Relaxed surfaces of Co3In2O8 (C2/m)

Miller indices refer to the conventional cell with roughly a = 10.4 Å, b = 5.7 Å, c = 4.8 Å, beta = 109.8°. A slab's termination, or an adsorbate's site, needn't be the most stable one. Unless it was free, the lattice is the bulk crystal's, which may come from another functional.

A (31-1) slab (12 Co, 8 In and 32 O atoms, net moment 7.9 μB), relaxed in PBEsol:
52
Lattice="6.4372 0 0 0.2441 7.4923 0 0 0 24.7668" pbc="T T F"
O 2.075 0.136 7.226
O 4.762 0.874 7.173
Co 3.016 1.573 7.505
O 1.543 2.778 7.496
O 3.884 3.134 7.831
In 6.036 2.272 8.173
Co 2.469 4.19 8.219
O 0.939 5.415 8.437
In 5.334 6.69 8.38
O 3.481 5.697 8.732
Co 2.054 6.934 8.852
O 0.26 0.456 9.2
O 3.078 0.735 9.329
O 5.995 3.391 9.934
O 2.298 3.878 10.006
Co 0.706 4.814 10.26
O 5.719 6.019 10.428
O 1.752 6.339 10.657
Co 0.041 0.016 11.013
In 2.914 2.024 10.957
In 3.749 5.394 11.001
O 4.963 1.089 11.316
O 0.952 1.541 11.602
Co 5.906 2.691 11.665
O 4.251 3.548 11.916
O 0.555 4.15 11.988
O 3.813 6.524 12.779
O 6.555 7.126 12.851
Co 4.656 0.491 13.102
O 3.172 1.641 13.165
O 5.599 2.094 13.451
In 1.211 1.158 13.81
Co 4.084 3.167 13.754
In 0.619 5.28 13.766
O 2.616 4.336 14.109
O 5.087 4.655 14.339
Co 3.662 5.86 14.507
O 2.071 6.796 14.761
O 4.811 7.283 14.833
O 1.046 2.447 15.438
O 3.865 2.726 15.567
Co 2.315 3.741 15.915
O 0.888 4.977 16.035
O 3.429 5.259 16.33
In 5.472 3.984 16.387
Co 1.899 6.485 16.547
In 4.526 0.91 16.594
O 0.241 0.048 16.936
O 2.581 0.404 17.271
Co 1.108 1.609 17.262
O 2.05 3.046 17.541
O 5.8 2.308 17.594

A (111) slab (12 Co, 8 In and 32 O atoms, net moment 7.9 μB), relaxed in PBEsol:
52
Lattice="5.9109 0 0 -1.3653 7.3709 0 0 0 26.7581" pbc="T T F"
O 3.542 5.659 7.437
O 4.922 1.016 7.997
O 1.108 6.864 8.082
Co 3.284 4.142 8.202
O 5 3.573 8.384
In 1.138 1.032 8.465
O 2.69 2.466 8.595
Co 2.912 6.785 8.7
In 0.15 5.241 9.096
Co 4.367 2.096 9.398
O 2.289 5.097 9.429
O 4.594 6.688 9.519
O 3.908 0.486 10.279
O 0.1 1.842 10.286
Co 5.622 0.177 11.119
O 3.897 2.978 11.059
O 0.265 4.577 11.134
In 2.498 4.547 11.504
O 0.045 7.187 11.725
Co -0.274 2.903 11.809
O 3.899 5.992 12.057
In 2.892 1.25 12.17
O 5.084 1.26 12.546
O 1.486 2.823 12.48
Co -0.276 5.606 12.611
O -0.603 3.902 13.381
O 1.446 5.301 13.377
Co 1.119 3.598 14.148
O 3.035 0.573 14.212
O -0.643 6.38 14.278
In 5.227 0.583 14.588
O 2.855 3.211 14.701
Co 1.117 6.3 14.949
O 0.798 2.016 15.033
In 4.256 4.656 15.254
Co 2.498 1.656 15.639
O 0.578 4.627 15.624
O 2.857 6.225 15.699
O 4.211 1.346 16.479
O 0.743 7.362 16.472
O 2.16 2.515 17.239
O 4.465 4.106 17.329
Co 2.387 7.107 17.36
In 0.693 3.962 17.662
Co 3.842 2.418 18.058
O 4.064 6.738 18.163
In 1.07 0.801 18.293
O 1.754 5.63 18.374
Co 3.47 5.061 18.556
O -0.265 2.339 18.676
O 3.197 0.816 18.761
O 3.212 3.544 19.321

A (110) slab (9 Co, 6 In and 24 O atoms, net moment 6.8 μB), relaxed in PBEsol:
39
Lattice="4.8245 0 0 -1.7388 5.6494 0 0 0 28.1366" pbc="T T F"
O 1.369 3.388 7.163
O 3.932 0.33 7.488
In 3.018 2.31 7.832
Co 0.798 4.862 7.883
O -0.808 4.069 8.518
O 1.658 0.762 8.633
Co 0.012 0 9.104
O 3.975 1.554 9.71
O 1.555 4.818 9.784
Co 2.447 0.714 10.407
In 0.048 3.306 10.518
O -0.812 5.339 10.747
O 1.801 2.31 11.079
O 3.032 0.575 12.147
O -0.887 3.191 12.436
In 3.079 5.256 12.67
Co 2.414 2.172 12.823
O 0.888 1.345 13.53
O 1.631 3.739 13.573
Co 0 2.913 14.068
O 3.194 2.088 14.564
O -0.888 4.481 14.606
Co 2.411 3.655 15.313
In 1.745 0.571 15.467
O 0.887 2.636 15.701
O 1.793 5.252 15.989
O 3.023 3.516 17.057
O 0.812 0.488 17.39
In -0.048 2.521 17.618
Co 2.378 5.113 17.73
O 3.269 1.009 18.352
O 0.85 4.273 18.427
Co 1.727 0.177 19.032
O 3.167 5.064 19.504
O 0.808 1.757 19.619
Co 4.026 0.964 20.253
In 1.806 3.517 20.305
O 0.892 5.497 20.649
O 3.455 2.439 20.974

A (22-1) slab (15 Co, 10 In and 40 O atoms, net moment 8.1 μB), relaxed in PBEsol:
65
Lattice="5.9109 0 0 -0.2881 9.7163 0 0 0 25.0235" pbc="T T F"
O 3.384 1.658 7.21
O 4.508 3.971 7.33
O 1.323 8.667 7.294
In 5.422 2.065 7.541
O 0.06 6.352 7.575
Co 2.885 3.314 7.866
Co 4.304 5.694 7.907
Co -0.176 8.111 7.904
O 2.587 5.084 8.01
O 5.38 0.128 8.339
O 3.933 7.515 8.304
O 1.153 2.878 8.395
In 2.846 9.566 8.391
In 1.172 5.806 9.393
O 3.194 2.831 9.714
O 4.789 5.582 9.661
O 0.024 7.913 9.733
O 1.78 0.586 9.891
Co 1.459 2.411 10.183
Co 4.229 7.277 10.189
Co -0.275 9.693 10.165
O 3.871 9.096 10.412
O 5.638 1.784 10.636
O 0.919 4.129 10.707
O 2.504 6.804 10.694
In 4.605 3.82 10.863
In 2.78 0.136 11.84
O 1.739 2.161 12.04
O 4.527 6.874 11.977
O 0.256 9.544 11.965
O 3.171 4.59 12.24
Co 0.019 1.528 12.53
Co 1.419 3.97 12.512
Co 2.819 6.412 12.493
O 5.578 3.35 12.784
O 4.223 1.066 13.046
O 1.099 5.778 12.983
O 2.294 8.112 13.059
In 0.059 7.804 13.183
In 4.144 4.12 14.161
O 0.335 1.136 14.33
O 1.919 3.811 14.316
O 3.111 6.156 14.387
O 4.59 8.56 14.612
Co 4.52 0.662 14.835
Co 1.379 5.529 14.84
Co 2.825 7.963 14.858
O 1.059 7.354 15.133
O 2.814 0.027 15.291
O 5.555 5.109 15.309
O 3.96 2.358 15.363
In 1.667 2.133 15.63
O 1.686 5.062 16.629
In 5.616 8.09 16.633
O 4.817 0.424 16.72
O 3.369 7.812 16.685
O 0.252 2.856 17.013
Co 4.445 2.246 17.117
Co 2.727 9.545 17.12
Co -0.047 4.626 17.157
O 2.779 1.588 17.449
In 3.328 5.875 17.482
O 4.241 3.969 17.694
O 1.227 8.989 17.729
O 5.366 6.282 17.813

A (201) slab (12 Co, 8 In and 32 O atoms, net moment 11.7 μB), relaxed in PBEsol with the first 20 atoms held:
52
Lattice="5.7374 0 0 -2.8687 8.1709 0 0 0 25.8347" pbc="T T F"
O 0 6.496 11.368
In 2.869 0.419 11.52
O 2.869 6.594 11.507
Co -1.415 5.393 11.814
Co 1.415 5.393 11.814
In 0 2.196 12.109
O 2.869 4.191 12.121
O 0 4.289 12.26
O 1.262 0.514 12.917
O 4.476 0.514 12.917
Co 2.869 7.33 13.251
O -1.607 5.976 13.585
O 1.607 5.976 13.585
O 2.869 2.201 14.242
O 0 2.299 14.38
In 2.869 4.294 14.393
Co 1.454 1.097 14.688
Co 4.284 1.097 14.688
In 0 6.071 14.982
O 2.869 8.067 14.995
O 3.976 0.683 7.211
O 1.415 6.095 7.699
Co 0.235 7.485 7.778
O -1.098 6.3 7.881
O -0.048 2.601 8.329
O 2.81 2.704 8.646
In 0.053 4.653 8.63
Co 4.246 1.481 8.808
Co 1.34 1.553 8.907
In 2.935 6.4 9.135
O -0.014 0.363 9.16
O 2.725 0.352 9.257
O -1.588 4.756 10.048
O 1.617 4.773 10.067
Co 2.874 3.411 10.376
O 4.169 2.063 10.65
O 1.63 2.102 10.803
O -0.008 8.162 15.153
O 1.238 4.424 15.729
O -1.294 4.415 15.763
Co -0.014 3.099 16.127
O 1.3 1.82 16.367
O 4.515 1.633 16.574
In 0.31 0.101 17.303
O -0.002 6.125 17.405
O 2.856 6.236 17.537
Co -1.437 5.038 17.662
Co 1.432 5.036 17.653
In 2.819 1.937 17.817
O 0.005 3.812 17.851
O 2.881 3.964 18.191
O 1.709 0.54 18.736

A (001) slab (9 Co, 6 In and 24 O atoms, net moment 4.6 μB), relaxed in PBEsol with the first 13 atoms held:
39
Lattice="5.7374 0 0 -2.8687 5.1681 0 0 0 26.8495" pbc="T T F"
O 0 1.265 11.713
O 2.869 1.27 11.883
Co 1.454 2.435 12.126
Co 4.284 2.435 12.126
O 2.869 3.6 12.369
O 0 3.604 12.538
In 0 0.088 13.659
O 1.262 1.935 13.922
O 4.476 1.935 13.922
Co 0 3.246 14.398
O -1.262 4.558 14.873
O 1.262 4.558 14.873
In 2.869 1.237 15.136
O 0 5.043 7.077
O 2.869 4.962 7.161
Co 1.461 0.835 7.587
Co 4.276 0.835 7.587
O 2.869 2.022 7.755
O 0 1.999 8.02
In 2.869 3.66 9.038
O 1.267 0.303 9.419
O 4.47 0.303 9.419
Co 0 1.611 9.842
O -1.273 2.922 10.313
O 1.273 2.922 10.313
In 0 4.762 10.626
O 0 2.875 16.269
O 2.869 2.837 16.526
Co -1.441 4.05 16.674
Co 1.441 4.05 16.674
O 0 0.039 16.899
O 2.869 0.039 17.075
In 0 1.655 18.21
O -1.226 3.599 18.491
O 1.226 3.599 18.491
Co 0 4.961 18.89
In 2.869 2.636 19.246
O 1.589 0.976 19.432
O 4.148 0.976 19.432

A (31-2) slab (15 Co, 10 In and 40 O atoms, net moment 14.8 μB), relaxed in PBEsol with the first 26 atoms held:
65
Lattice="6.4372 0 0 -0.9892 9.9898 0 0 0 25.3187" pbc="T T F"
O -0.068 2.331 10.609
O 2.127 8.434 10.939
O 1.265 4.413 11.03
O 4.449 0.527 11.36
Co 1.56 2.585 11.501
O 5.245 4.394 11.53
In 3.287 5.223 11.685
O 1.72 0.779 11.864
Co 3.636 8.768 12.032
O 0.104 6.768 12.2
In 4.975 2.324 12.378
O 3.017 3.153 12.533
Co 0.264 4.962 12.563
O 3.812 7.02 12.704
O 0.559 3.134 13.034
O 5.145 9.103 13.125
O 1.893 5.216 13.455
Co 5.44 7.275 13.596
O 2.688 9.083 13.625
In 0.73 9.912 13.78
O 5.601 5.469 13.959
Co 2.069 3.468 14.127
O 4.974 1.467 14.295
In 2.418 7.014 14.473
O 0.46 7.843 14.628
Co 4.145 9.651 14.658
O 2.498 1.165 7.062
O 3.165 4.815 7.209
Co 1.508 9.587 7.782
O 4.207 7.285 8.023
In 1.502 5.68 8.1
In 2.792 2.887 8.182
Co 4.438 5.574 8.347
O 1.556 7.747 8.307
O 0.851 3.731 8.427
O 4.699 3.87 8.903
O 3.045 9.802 8.974
O -0.348 5.853 9.261
Co 3.163 7.921 9.357
O 0.384 9.733 9.42
In 5.914 0.478 9.763
O 3.021 6.09 9.757
Co -0.232 4.062 9.91
O 2.716 2.084 10.131
In 0.16 7.654 10.294
Co 2.859 0.286 10.468
O 4.604 8.369 10.471
O 2.229 1.708 14.759
O 4.386 7.815 15.116
O 3.546 3.773 15.287
O 1.067 3.845 15.602
Co 3.844 1.92 15.746
O -0.673 9.849 15.656
In 5.48 4.564 15.846
O 4.083 0.187 16.017
Co -0.593 8.001 16.286
In 0.739 1.753 16.44
O 2.508 6.072 16.428
O 5.3 2.618 16.718
Co 2.399 4.237 16.747
O 5.667 6.287 17.024
O 2.621 2.446 17.18
O 0.761 8.123 17.383
Co 1.019 6.377 17.451
O 1.305 4.758 18.046

A (31-2) slab (15 Co, 10 In and 40 O atoms, net moment 16.8 μB), relaxed in PBEsol:
65
Lattice="6.4372 0 0 -0.9892 9.9898 0 0 0 24.7234" pbc="T T F"
O 1.838 0.398 7.234
O 3.917 6.454 7.395
O 5.578 0.128 7.632
Co 0.841 8.663 7.739
O 0.689 6.991 7.953
In 3.758 1.025 8.144
Co 3.962 4.891 8.127
O 0.339 2.647 8.316
In 4.334 8.145 8.513
Co 0.541 0.91 8.638
O 4.076 3.03 8.615
O 2.36 8.961 8.83
O 5.498 5.065 9.302
O -0.201 9.129 9.282
Co 5.712 3.198 9.639
O 2.16 1.172 9.675
O 2.881 5.059 9.778
In 0.953 5.921 9.831
O 5.709 1.359 9.975
Co 1.318 9.376 10.326
O 4.285 7.379 10.455
In 2.664 3.005 10.622
O 0.68 3.721 10.767
Co 4.412 5.575 10.803
O 1.486 7.631 10.968
O 4.671 3.742 11.224
O 2.832 9.713 11.384
O -0.405 5.823 11.707
Co 3.133 7.875 11.826
O 0.365 9.699 11.894
In 5.846 0.564 11.953
O 3.312 6.075 12.193
Co -0.244 4.079 12.362
O 2.637 2.083 12.53
In 0.103 7.594 12.77
O 4.595 8.449 12.829
Co 2.816 0.283 12.897
O -0.084 2.334 13.016
O 2.127 8.434 13.339
O 1.278 4.416 13.499
O 4.463 0.527 13.755
Co 1.537 2.583 13.92
O 5.269 4.437 13.956
In 3.285 5.152 14.102
O 1.664 0.778 14.268
Co 3.642 8.771 14.397
O 0.24 6.799 14.748
In 4.996 2.237 14.892
O 3.068 3.099 14.946
O 3.789 6.986 15.048
Co 0.237 4.959 15.084
O 0.451 3.093 15.422
O 5.161 9.018 15.441
O 2.599 9.186 15.893
O 1.873 5.128 16.109
Co 5.408 7.248 16.085
In 1.615 0.013 16.211
O 5.61 5.511 16.408
Co 1.987 3.267 16.597
In 2.191 7.133 16.58
O 5.26 1.167 16.77
Co 4.119 9.484 16.984
O 0.371 8.029 17.091
O 2.032 1.703 17.328
O 4.111 7.76 17.49
